Relaxed surfaces of Tb2OSeF2 (P63/m)

Miller indices refer to the conventional cell with roughly a = 13.4 Å, c = 3.7 Å. A slab's termination, or an adsorbate's site, needn't be the most stable one. Unless it was free, the lattice is the bulk crystal's, which may come from another functional.

A (12-30) slab (36 F, 18 O, 18 Se and 36 Tb atoms), relaxed in r2SCAN with the first 70 atoms held:
108
Lattice="3.7398 0 0 0 35.3728 0 0 0 32.2944" pbc="T T F"
Se 0.935 8.158 12.066
F 2.805 25.222 12.098
Tb 0.935 34.391 12.1
F 0.935 4.894 12.215
Se 0.935 11.849 12.423
Se 2.805 28.578 12.853
F 2.805 0.16 13.061
Tb 2.805 6.035 13.176
F 0.935 15.204 13.178
Se 2.805 32.268 13.21
Se 0.935 22.946 13.425
O 0.935 19.509 13.469
Tb 2.805 9.849 13.739
Tb 2.805 13.871 13.708
O 0.935 26.162 13.801
Tb 2.805 20.652 14.052
Tb 0.935 17.38 14.245
F 2.805 4.076 14.477
Tb 2.805 25.086 14.499
F 0.935 34.555 14.518
F 0.935 5.826 14.595
O 2.805 7.771 14.632
F 2.805 15.977 14.753
F 0.935 1.709 14.9
O 0.935 9.915 15.021
F 2.805 11.86 15.058
F 2.805 18.504 15.135
F 0.935 13.61 15.176
Tb 0.935 27.974 15.154
Tb 2.805 0.307 15.407
Tb 0.935 32.408 15.6
Tb 0.935 3.815 15.945
Tb 0.935 7.838 15.913
O 2.805 26.897 15.852
Se 2.805 30.113 16.227
O 2.805 33.551 16.184
Se 0.935 20.792 16.442
F 2.805 2.482 16.474
Tb 0.935 11.652 16.477
F 0.935 17.527 16.592
Se 0.935 24.482 16.799
Se 2.805 5.838 17.23
F 2.805 12.793 17.437
Se 2.805 9.528 17.586
Tb 2.805 18.668 17.552
F 0.935 27.838 17.555
Se 0.935 0.206 17.802
O 0.935 32.142 17.845
Tb 2.805 22.482 18.116
Tb 2.805 26.505 18.084
O 0.935 3.423 18.177
Tb 2.805 33.285 18.429
Tb 0.935 30.013 18.622
Tb 2.805 2.346 18.875
F 0.935 11.815 18.894
F 2.805 16.71 18.853
F 0.935 18.46 18.971
O 2.805 20.404 19.008
F 2.805 28.61 19.129
F 0.935 14.343 19.276
O 0.935 22.548 19.397
F 2.805 24.493 19.434
Tb 0.935 5.234 19.53
F 2.805 31.137 19.511
F 0.935 26.243 19.552
Tb 2.805 12.94 19.784
Tb 0.935 9.668 19.977
O 2.805 4.157 20.228
Tb 0.935 16.448 20.321
Tb 0.935 20.471 20.29
Se 0.935 31.116 7.673
F 0.935 27.987 7.91
Tb 2.805 28.935 8.737
Tb 2.805 32.484 9.388
F 0.935 21.886 10.149
F 2.805 26.856 10.107
F 0.935 28.632 10.303
O 2.805 30.555 10.35
F 0.935 24.403 10.521
O 0.935 32.723 10.639
F 2.805 34.642 10.704
Tb 2.805 22.945 11.104
Tb 0.935 19.592 11.342
Tb 0.935 26.547 11.521
Tb 0.935 30.556 11.576
Se 2.805 17.477 11.751
O 2.805 20.844 11.767
Se 2.805 7.467 20.627
O 2.805 10.873 20.633
F 2.805 15.053 20.891
Tb 0.935 24.128 20.977
Se 0.935 1.588 21.142
Se 2.805 18.369 21.617
F 2.805 25.115 21.825
F 0.935 5.207 21.854
Se 2.805 21.967 22.064
O 0.935 9.466 22.31
Tb 2.805 3.544 22.359
Se 0.935 12.811 22.455
O 0.935 15.937 22.6
Tb 2.805 10.476 22.781
Tb 0.935 7.215 22.927
Tb 2.805 14.955 23.263
F 2.805 5.971 23.514
F 0.935 3.482 23.646
Tb 0.935 17.74 23.776
F 2.805 8.449 23.919
O 2.805 16.832 24.487
